Relaxed structures from a DFT study of the hcp Ru(0001) / 7 atomic planes of Ti-terminated rock-salt TiN(111) / hcp Ru(0001) junction

They can include metastable forms and reference structures, such as a clean host or a free molecule. Learned potentials proposed many of the starting structures, and made any amorphous part.

The stack (N21Ru90Ti28), relaxed in r2SCAN under constraints:
139
Lattice="8.0479 0 0 -4.024 6.9697 0 0 0 42" pbc="T T F"
Ru 0 1.549 6.5
Ru 2.683 1.549 6.5
Ru 5.365 1.549 6.5
Ru -1.341 3.872 6.5
Ru 1.341 3.872 6.5
Ru 4.024 3.872 6.5
Ru -2.683 6.195 6.5
Ru 0 6.195 6.5
Ru 2.683 6.195 6.5
Ru 0 0 8.64
Ru 2.683 0 8.64
Ru 5.365 0 8.64
Ru -1.341 2.323 8.64
Ru 1.341 2.323 8.64
Ru 4.024 2.323 8.64
Ru -2.683 4.646 8.64
Ru 0 4.646 8.64
Ru 2.683 4.646 8.64
Ru 5.365 1.543 10.774
Ru 0.009 1.557 10.774
Ru 2.686 1.55 10.788
Ru -1.348 3.882 10.775
Ru 1.341 3.883 10.79
Ru 4.02 3.871 10.79
Ru -2.68 6.202 10.788
Ru -0.001 6.198 10.788
Ru 2.69 6.197 10.79
Ru 0.009 0.023 12.909
Ru 2.686 0.006 12.92
Ru -1.34 2.33 12.887
Ru 1.362 2.335 12.905
Ru 4.038 2.315 12.911
Ru -0.016 4.65 12.911
Ru -2.694 4.667 12.904
Ru 2.685 4.652 12.926
Ru 1.339 6.957 12.903
Ru 5.429 1.495 15.011
Ru 0.021 1.639 15.013
Ru -1.422 3.854 15.02
Ru 2.711 1.563 15.083
Ru 3.989 3.838 15.074
Ru 1.331 3.928 15.075
Ru -2.7 6.222 15.081
Ru 0 6.173 15.084
Ru 2.74 6.186 15.074
Ti 2.711 0.004 17.303
Ti -0.182 0.901 17.303
Ti 4.937 2.065 17.306
Ti 2.123 2.985 17.299
Ti -0.646 4.017 17.307
Ti 4.447 4.979 17.294
Ti 1.558 5.995 17.294
N 6.132 0.692 18.439
N 0.406 2.626 18.44
N 5.62 3.668 18.442
N 2.711 4.652 18.443
N 3.274 1.661 18.474
N -0.163 5.659 18.476
N -3.026 6.635 18.476
Ti 4.431 0.334 19.643
Ti 1.563 1.338 19.642
Ti -1.309 2.326 19.625
Ti -1.892 5.315 19.64
Ti 3.869 3.325 19.655
Ti 0.988 4.318 19.654
Ti 3.281 6.312 19.654
N 2.708 0.008 20.889
N -0.166 0.999 20.879
N 5.011 1.997 20.881
N 2.141 2.995 20.882
N -0.734 3.986 20.873
N 4.435 4.984 20.881
N 1.562 5.98 20.881
Ti 6.153 0.669 22.107
Ti 3.284 1.668 22.137
Ti 0.412 2.656 22.12
Ti 5.592 3.66 22.119
Ti 2.717 4.651 22.107
Ti -0.158 5.648 22.122
Ti -3.039 6.646 22.108
N 4.402 0.326 23.322
N 1.569 1.367 23.321
N -1.299 2.334 23.286
N 3.891 3.302 23.321
N 0.976 4.327 23.286
N -1.888 5.304 23.287
N 3.286 6.312 23.319
Ti -0.15 1.011 24.465
Ti 5.087 1.931 24.456
Ti 2.157 3.091 24.458
Ti -0.737 3.988 24.459
Ti 4.437 4.968 24.467
Ti 1.55 5.984 24.467
Ti -1.406 6.947 24.454
Ru 0.617 0.057 26.687
Ru 3.366 0.131 26.747
Ru 6.006 0.148 26.687
Ru 1.922 2.348 26.745
Ru -0.767 2.424 26.68
Ru 4.561 2.49 26.747
Ru 0.624 4.737 26.679
Ru -2.076 4.782 26.677
Ru 3.233 4.77 26.686
Ru -0.74 3.979 28.841
Ru 3.284 6.303 28.835
Ru 0.582 1.651 28.857
Ru 3.284 1.655 28.875
Ru 5.954 1.671 28.851
Ru 1.937 3.963 28.851
Ru 4.63 3.998 28.857
Ru -2.064 6.305 28.85
Ru 0.615 6.289 28.858
Ru 0.603 0.102 30.971
Ru 3.291 0.103 30.987
Ru 5.971 0.114 30.971
Ru -0.743 2.435 30.974
Ru 1.934 2.428 30.986
Ru 4.625 2.442 30.987
Ru -2.079 4.756 30.973
Ru 0.6 4.752 30.973
Ru 3.277 4.757 30.97
Ru 0.6 1.661 33.121
Ru 3.283 1.661 33.121
Ru 5.965 1.661 33.121
Ru -0.741 3.984 33.121
Ru 1.941 3.984 33.121
Ru 4.624 3.984 33.121
Ru -2.082 6.307 33.121
Ru 0.6 6.307 33.121
Ru 3.283 6.307 33.121
Ru 0.6 0.112 35.261
Ru 3.283 0.112 35.261
Ru 5.965 0.112 35.261
Ru -0.741 2.435 35.261
Ru 1.941 2.435 35.261
Ru 4.624 2.435 35.261
Ru -2.082 4.759 35.261
Ru 0.6 4.759 35.261
Ru 3.283 4.759 35.261

The stack (N21Ru90Ti28), relaxed in r2SCAN under constraints:
139
Lattice="8.0479 0 0 -4.024 6.9697 0 0 0 42" pbc="T T F"
Ru 0 1.549 6.5
Ru 2.683 1.549 6.5
Ru 5.365 1.549 6.5
Ru -1.341 3.872 6.5
Ru 1.341 3.872 6.5
Ru 4.024 3.872 6.5
Ru -2.683 6.195 6.5
Ru 0 6.195 6.5
Ru 2.683 6.195 6.5
Ru 0 0 8.64
Ru 2.683 0 8.64
Ru 5.365 0 8.64
Ru -1.341 2.323 8.64
Ru 1.341 2.323 8.64
Ru 4.024 2.323 8.64
Ru -2.683 4.646 8.64
Ru 0 4.646 8.64
Ru 2.683 4.646 8.64
Ru -0.006 1.556 10.786
Ru 2.685 1.553 10.792
Ru 5.366 1.55 10.79
Ru -1.337 3.878 10.786
Ru 1.34 3.867 10.785
Ru 4.032 3.873 10.77
Ru -2.685 6.211 10.78
Ru -0.006 6.198 10.793
Ru 2.671 6.197 10.773
Ru 2.678 0.009 12.926
Ru 5.356 0.007 12.918
Ru 8.024 0.009 12.895
Ru -1.346 2.343 12.914
Ru 1.328 2.314 12.914
Ru 4.028 2.334 12.917
Ru 0.014 4.643 12.917
Ru 2.689 4.636 12.886
Ru -2.669 4.671 12.886
Ru 4.08 3.904 14.998
Ru 2.619 6.136 15.012
Ru -0.05 1.542 15.069
Ru 5.353 1.531 15.091
Ru 2.723 1.562 15.079
Ru 1.392 3.825 15.063
Ru -1.327 3.923 15.072
Ru -0.041 6.2 15.083
Ru -2.728 6.275 15.055
Ti 4.153 0.639 17.321
Ti 1.295 1.645 17.286
Ti 6.449 2.623 17.296
Ti 3.512 3.595 17.314
Ti 0.661 4.667 17.297
Ti -2.159 5.577 17.299
Ti 3.071 6.684 17.302
N 2.425 0.3 18.445
N 4.145 5.278 18.431
N 1.3 6.304 18.439
N -0.433 1.332 18.48
N 4.715 2.31 18.45
N 1.816 3.32 18.466
N -1.022 4.273 18.481
Ti 0.131 2.967 19.638
Ti 5.295 3.959 19.64
Ti 2.423 4.978 19.634
Ti -3.315 6.947 19.645
Ti 5.868 0.987 19.652
Ti 2.99 1.981 19.657
Ti -0.45 5.949 19.654
N 4.145 0.65 20.883
N 1.275 1.64 20.884
N 6.446 2.636 20.888
N 3.574 3.636 20.88
N 0.702 4.635 20.877
N -2.174 5.625 20.879
N 3.002 6.623 20.878
Ti 2.426 0.323 22.108
Ti -0.451 1.305 22.109
Ti 4.723 2.306 22.139
Ti 1.847 3.308 22.121
Ti -1.027 4.3 22.119
Ti 4.154 5.292 22.107
Ti 1.277 6.293 22.121
N 5.841 0.97 23.321
N 3.004 2.013 23.321
N 0.137 2.977 23.288
N 5.326 3.945 23.324
N 2.414 4.973 23.286
N -0.45 5.945 23.286
N -3.324 6.953 23.319
Ti 4.055 0.62 24.458
Ti 1.287 1.651 24.465
Ti 6.522 2.574 24.456
Ti 3.594 3.732 24.457
Ti 0.701 4.632 24.46
Ti -2.172 5.615 24.466
Ti 2.984 6.627 24.467
Ru 2.071 0.697 26.686
Ru 4.824 0.768 26.743
Ru 7.461 0.788 26.688
Ru 3.381 2.985 26.745
Ru 0.691 3.062 26.68
Ru -0.622 5.42 26.676
Ru 2.08 5.373 26.681
Ru 4.687 5.407 26.687
Ru 6.02 3.128 26.751
Ru 0.716 4.618 28.84
Ru -3.306 6.94 28.835
Ru -0.607 6.942 28.85
Ru -0.635 2.308 28.851
Ru 2.04 2.288 28.855
Ru 4.742 2.292 28.875
Ru -1.961 4.636 28.858
Ru 3.394 4.6 28.852
Ru 2.073 6.926 28.858
Ru 2.061 0.74 30.971
Ru 4.75 0.74 30.986
Ru 7.43 0.751 30.971
Ru 0.716 3.072 30.974
Ru 3.393 3.065 30.986
Ru 6.084 3.079 30.988
Ru -0.621 5.394 30.973
Ru 2.058 5.389 30.973
Ru 4.736 5.395 30.971
Ru -0.623 2.298 33.12
Ru 2.06 2.298 33.12
Ru 4.742 2.298 33.12
Ru -1.964 4.621 33.12
Ru 0.718 4.621 33.12
Ru 3.401 4.621 33.12
Ru -3.305 6.944 33.12
Ru -0.623 6.944 33.12
Ru 2.06 6.944 33.12
Ru 2.06 0.749 35.261
Ru 4.742 0.749 35.261
Ru 7.425 0.749 35.261
Ru 0.718 3.072 35.261
Ru 3.401 3.072 35.261
Ru 6.084 3.072 35.261
Ru -0.623 5.395 35.261
Ru 2.06 5.395 35.261
Ru 4.742 5.395 35.261

The stack (N21Ru90Ti28), relaxed in r2SCAN under constraints:
139
Lattice="8.0479 0 0 -4.024 6.9697 0 0 0 42" pbc="T T F"
Ru 0 1.549 6.5
Ru 2.683 1.549 6.5
Ru 5.365 1.549 6.5
Ru -1.341 3.872 6.5
Ru 1.341 3.872 6.5
Ru 4.024 3.872 6.5
Ru -2.683 6.195 6.5
Ru 0 6.195 6.5
Ru 2.683 6.195 6.5
Ru 0 0 8.64
Ru 2.683 0 8.64
Ru 5.365 0 8.64
Ru -1.341 2.323 8.64
Ru 1.341 2.323 8.64
Ru 4.024 2.323 8.64
Ru -2.683 4.646 8.64
Ru 0 4.646 8.64
Ru 2.683 4.646 8.64
Ru 5.355 1.545 10.774
Ru -0.001 1.563 10.773
Ru 2.679 1.553 10.792
Ru -1.348 3.88 10.786
Ru 1.343 3.88 10.793
Ru 4.024 3.872 10.792
Ru -2.677 6.202 10.787
Ru 0 6.192 10.786
Ru 2.692 6.193 10.777
Ru 0.012 0.025 12.891
Ru 2.699 0.001 12.915
Ru 1.34 2.334 12.919
Ru 4.022 2.323 12.921
Ru 6.683 2.332 12.888
Ru -0.014 4.642 12.916
Ru -2.688 4.669 12.915
Ru 2.686 4.652 12.924
Ru 1.35 6.954 12.889
Ru 5.331 1.483 15.021
Ru -0.04 1.627 15.015
Ru 2.77 6.198 15.034
Ru 2.652 1.575 15.086
Ru 4.021 3.838 15.083
Ru -1.405 3.863 15.07
Ru 1.367 3.896 15.087
Ru 0.037 6.16 15.069
Ru -2.666 6.256 15.067
Ti 3.188 0.146 17.292
Ti 0.364 1.052 17.305
Ti 5.535 2.184 17.309
Ti 2.63 3.116 17.324
Ti -0.21 4.121 17.294
Ti 4.92 5.079 17.291
Ti 1.986 6.11 17.305
N 6.652 0.795 18.431
N 3.795 1.799 18.446
N 0.907 2.762 18.444
N 3.187 4.785 18.445
N -1.943 3.799 18.477
N 0.304 5.781 18.481
N -2.534 6.735 18.478
Ti 4.927 0.474 19.641
Ti -0.807 2.444 19.639
Ti -1.394 5.435 19.641
Ti 3.771 6.43 19.64
Ti 2.06 1.449 19.654
Ti 4.359 3.458 19.659
Ti 1.475 4.443 19.658
N 3.207 0.136 20.884
N 0.333 1.122 20.881
N 5.505 2.121 20.883
N 2.63 3.119 20.885
N -0.245 4.104 20.883
N 4.93 5.108 20.889
N 2.057 6.103 20.877
Ti 6.652 0.785 22.109
Ti 3.77 1.797 22.126
Ti 0.904 2.792 22.111
Ti -1.964 3.766 22.126
Ti 3.214 4.781 22.127
Ti 0.331 5.776 22.125
Ti -2.536 6.767 22.109
N 4.909 0.442 23.286
N 2.056 1.475 23.321
N -0.838 2.439 23.323
N 4.357 3.454 23.335
N 1.475 4.475 23.287
N -1.361 5.428 23.291
N 3.797 6.428 23.322
Ti 0.33 1.13 24.442
Ti 3.182 0.125 24.476
Ti 5.453 2.06 24.462
Ti 2.6 3.176 24.462
Ti -0.217 4.085 24.474
Ti 5.004 5.115 24.457
Ti 2.063 6.13 24.474
Ru 1.694 0.311 26.682
Ru 4.467 0.335 26.698
Ru 7.097 0.357 26.679
Ru 0.423 2.634 26.682
Ru 3.116 2.576 26.732
Ru 5.804 2.719 26.742
Ru 1.713 4.915 26.698
Ru -0.997 5.017 26.699
Ru 4.336 4.964 26.755
Ru -0.949 1.875 28.845
Ru 1.734 1.868 28.844
Ru 0.371 4.202 28.85
Ru -3.64 6.518 28.847
Ru 4.436 1.869 28.876
Ru -2.304 4.215 28.877
Ru 3.058 4.176 28.879
Ru -0.94 6.532 28.852
Ru 1.733 6.503 28.853
Ru 1.728 0.323 30.974
Ru 4.419 0.321 30.98
Ru 7.094 0.329 30.975
Ru 0.393 2.648 30.974
Ru 3.073 2.637 30.99
Ru 5.764 2.653 30.992
Ru -0.952 4.979 30.98
Ru 1.725 4.968 30.98
Ru 4.404 4.976 30.994
Ru -0.952 1.877 33.126
Ru 1.73 1.877 33.126
Ru 4.413 1.877 33.126
Ru -2.293 4.201 33.126
Ru 0.389 4.201 33.126
Ru 3.072 4.201 33.126
Ru -3.635 6.524 33.126
Ru -0.952 6.524 33.126
Ru 1.73 6.524 33.126
Ru 1.73 0.329 35.266
Ru 4.413 0.329 35.266
Ru 7.096 0.329 35.266
Ru 0.389 2.652 35.266
Ru 3.072 2.652 35.266
Ru 5.754 2.652 35.266
Ru -0.952 4.975 35.266
Ru 1.73 4.975 35.266
Ru 4.413 4.975 35.266

One of the parted halves (N21Ru45Ti28), relaxed in r2SCAN with the first 18 atoms held:
94
Lattice="8.0479 0 0 -4.024 6.9697 0 0 0 42" pbc="T T F"
Ru 0 1.549 6.5
Ru 2.683 1.549 6.5
Ru 5.365 1.549 6.5
Ru -1.341 3.872 6.5
Ru 1.341 3.872 6.5
Ru 4.024 3.872 6.5
Ru -2.683 6.195 6.5
Ru 0 6.195 6.5
Ru 2.683 6.195 6.5
Ru 0 0 8.64
Ru 2.683 0 8.64
Ru 5.365 0 8.64
Ru -1.341 2.323 8.64
Ru 1.341 2.323 8.64
Ru 4.024 2.323 8.64
Ru -2.683 4.646 8.64
Ru 0 4.646 8.64
Ru 2.683 4.646 8.64
Ru 5.364 1.542 10.774
Ru 0.008 1.556 10.774
Ru 2.684 1.55 10.787
Ru -1.349 3.881 10.774
Ru 1.339 3.882 10.79
Ru 4.019 3.871 10.79
Ru -2.682 6.202 10.787
Ru -0.003 6.198 10.787
Ru 2.688 6.197 10.79
Ru 0.005 0.021 12.91
Ru 2.683 0.005 12.92
Ru -1.342 2.329 12.885
Ru 1.36 2.334 12.904
Ru 4.036 2.313 12.91
Ru -0.018 4.649 12.91
Ru 2.682 4.651 12.926
Ru 5.352 4.665 12.903
Ru 1.336 6.956 12.904
Ru 5.43 1.494 15.015
Ru 0.02 1.636 15.014
Ru -1.425 3.852 15.014
Ru 2.71 1.562 15.079
Ru 3.985 3.837 15.071
Ru 1.326 3.927 15.072
Ru -2.706 6.217 15.08
Ru -0.006 6.171 15.083
Ru 2.734 6.184 15.072
Ti 2.677 -0.001 17.302
Ti -0.218 0.901 17.305
Ti 4.903 2.055 17.305
Ti 2.091 2.977 17.296
Ti -0.68 4.012 17.306
Ti 4.416 4.975 17.296
Ti 1.525 5.988 17.296
N 6.098 0.686 18.445
N 0.371 2.62 18.445
N 5.583 3.662 18.445
N 2.677 4.646 18.446
N 3.238 1.654 18.479
N -0.195 5.655 18.479
N -3.061 6.629 18.478
Ti 4.4 0.33 19.641
Ti 1.527 1.326 19.64
Ti 6.7 2.322 19.626
Ti -1.923 5.311 19.641
Ti 3.83 3.322 19.652
Ti 0.953 4.309 19.653
Ti 3.246 6.307 19.652
N -0.202 0.992 20.877
N 4.976 1.995 20.877
N 2.103 2.987 20.879
N -0.768 3.98 20.877
N 4.4 4.978 20.879
N 1.527 5.972 20.879
N -1.347 6.969 20.885
Ti 6.123 0.665 22.116
Ti 3.249 1.66 22.12
Ti 0.377 2.65 22.116
Ti 5.555 3.651 22.116
Ti 2.677 4.645 22.118
Ti -0.195 5.642 22.12
Ti -3.072 6.634 22.119
N 4.4 0.331 23.328
N 1.527 1.325 23.328
N 6.701 2.322 23.327
N 3.828 3.318 23.327
N 0.952 4.312 23.327
N -1.921 5.31 23.328
N 3.251 6.306 23.327
Ti -0.197 0.994 24.413
Ti 4.977 1.989 24.413
Ti 2.102 2.987 24.415
Ti -0.773 3.981 24.413
Ti 4.4 4.975 24.415
Ti 1.529 5.971 24.415
Ti -1.347 6.968 24.414

One of the parted halves (N21Ru45Ti28, net moment 4.4 μB), relaxed in r2SCAN with the first 18 atoms held:
94
Lattice="8.0479 0 0 -4.024 6.9697 0 0 0 42" pbc="T T F"
Ru 0 1.549 6.5
Ru 2.683 1.549 6.5
Ru 5.365 1.549 6.5
Ru -1.341 3.872 6.5
Ru 1.341 3.872 6.5
Ru 4.024 3.872 6.5
Ru -2.683 6.195 6.5
Ru 0 6.195 6.5
Ru 2.683 6.195 6.5
Ru 0 0 8.64
Ru 2.683 0 8.64
Ru 5.365 0 8.64
Ru -1.341 2.323 8.64
Ru 1.341 2.323 8.64
Ru 4.024 2.323 8.64
Ru -2.683 4.646 8.64
Ru 0 4.646 8.64
Ru 2.683 4.646 8.64
Ru 2.685 1.55 10.787
Ru 5.364 1.542 10.775
Ru 0.008 1.556 10.774
Ru -1.349 3.881 10.774
Ru 1.339 3.882 10.79
Ru 4.019 3.87 10.79
Ru -2.682 6.201 10.788
Ru -0.003 6.198 10.788
Ru 2.688 6.197 10.791
Ru 0.006 0.022 12.91
Ru 2.684 0.004 12.92
Ru -1.341 2.329 12.885
Ru 1.361 2.333 12.904
Ru 4.036 2.313 12.91
Ru -0.017 4.649 12.911
Ru 2.683 4.65 12.926
Ru 5.352 4.665 12.903
Ru 1.336 6.956 12.905
Ru 5.43 1.496 15.014
Ru 0.02 1.635 15.013
Ru -1.423 3.853 15.014
Ru 2.711 1.56 15.081
Ru 3.985 3.836 15.07
Ru 1.327 3.925 15.072
Ru -2.706 6.217 15.08
Ru -0.005 6.171 15.084
Ru 2.735 6.183 15.072
Ti -0.212 0.893 17.306
Ti 4.908 2.046 17.307
Ti 2.095 2.97 17.296
Ti -0.676 4.002 17.307
Ti 4.422 4.965 17.297
Ti 1.53 5.978 17.298
Ti -1.34 6.961 17.303
N 6.104 0.677 18.443
N 0.377 2.611 18.444
N 5.588 3.653 18.443
N 2.683 4.637 18.444
N 3.244 1.646 18.478
N -0.19 5.645 18.478
N -3.056 6.62 18.477
Ti 4.406 0.321 19.638
Ti 1.533 1.318 19.636
Ti 6.706 2.314 19.622
Ti 3.836 3.314 19.648
Ti 0.959 4.299 19.647
Ti -1.917 5.302 19.637
Ti 3.251 6.299 19.647
N -0.195 0.984 20.881
N 4.982 1.986 20.881
N 2.108 2.978 20.883
N -0.763 3.971 20.881
N 4.406 4.969 20.882
N 1.534 5.963 20.882
N -1.341 6.96 20.889
Ti 6.129 0.657 22.117
Ti 3.256 1.651 22.12
Ti 0.383 2.641 22.117
Ti 5.561 3.642 22.117
Ti 2.683 4.637 22.118
Ti -0.189 5.633 22.121
Ti -3.066 6.625 22.12
N 4.406 0.323 23.323
N 1.534 1.317 23.323
N 6.707 2.313 23.322
N 3.834 3.309 23.322
N 0.958 4.303 23.323
N -1.915 5.302 23.323
N 3.257 6.297 23.323
Ti -0.191 0.986 24.417
Ti 4.983 1.981 24.417
Ti 2.109 2.978 24.418
Ti -0.767 3.972 24.417
Ti 4.407 4.966 24.419
Ti 1.534 5.964 24.419
Ti -1.341 6.961 24.416

One of the parted halves (Ru45), relaxed in r2SCAN with the first 18 atoms held:
45
Lattice="8.0479 0 0 -4.024 6.9697 0 0 0 42" pbc="T T F"
Ru 0.6 1.661 33.121
Ru 3.283 1.661 33.121
Ru 5.965 1.661 33.121
Ru -0.741 3.984 33.121
Ru 1.941 3.984 33.121
Ru 4.624 3.984 33.121
Ru -2.082 6.307 33.121
Ru 0.6 6.307 33.121
Ru 3.283 6.307 33.121
Ru 0.6 0.112 35.261
Ru 3.283 0.112 35.261
Ru 5.965 0.112 35.261
Ru -0.741 2.435 35.261
Ru 1.941 2.435 35.261
Ru 4.624 2.435 35.261
Ru -2.082 4.759 35.261
Ru 0.6 4.759 35.261
Ru 3.283 4.759 35.261
Ru 0.6 0.109 26.763
Ru 3.283 0.109 26.762
Ru 5.965 0.109 26.762
Ru -0.741 2.432 26.762
Ru 1.942 2.432 26.763
Ru 4.624 2.432 26.763
Ru -2.083 4.755 26.762
Ru 0.6 4.755 26.762
Ru 3.283 4.755 26.762
Ru 0.6 1.66 28.826
Ru 3.283 1.659 28.826
Ru 5.966 1.659 28.826
Ru -0.741 3.983 28.825
Ru 1.942 3.983 28.826
Ru 4.624 3.983 28.826
Ru -2.082 6.306 28.825
Ru 0.6 6.306 28.826
Ru 3.283 6.306 28.826
Ru 0.6 0.107 30.982
Ru 3.283 0.107 30.981
Ru 5.965 0.107 30.981
Ru -0.741 2.43 30.981
Ru 1.942 2.43 30.981
Ru 4.624 2.43 30.981
Ru -2.082 4.753 30.981
Ru 0.6 4.753 30.981
Ru 3.283 4.753 30.981
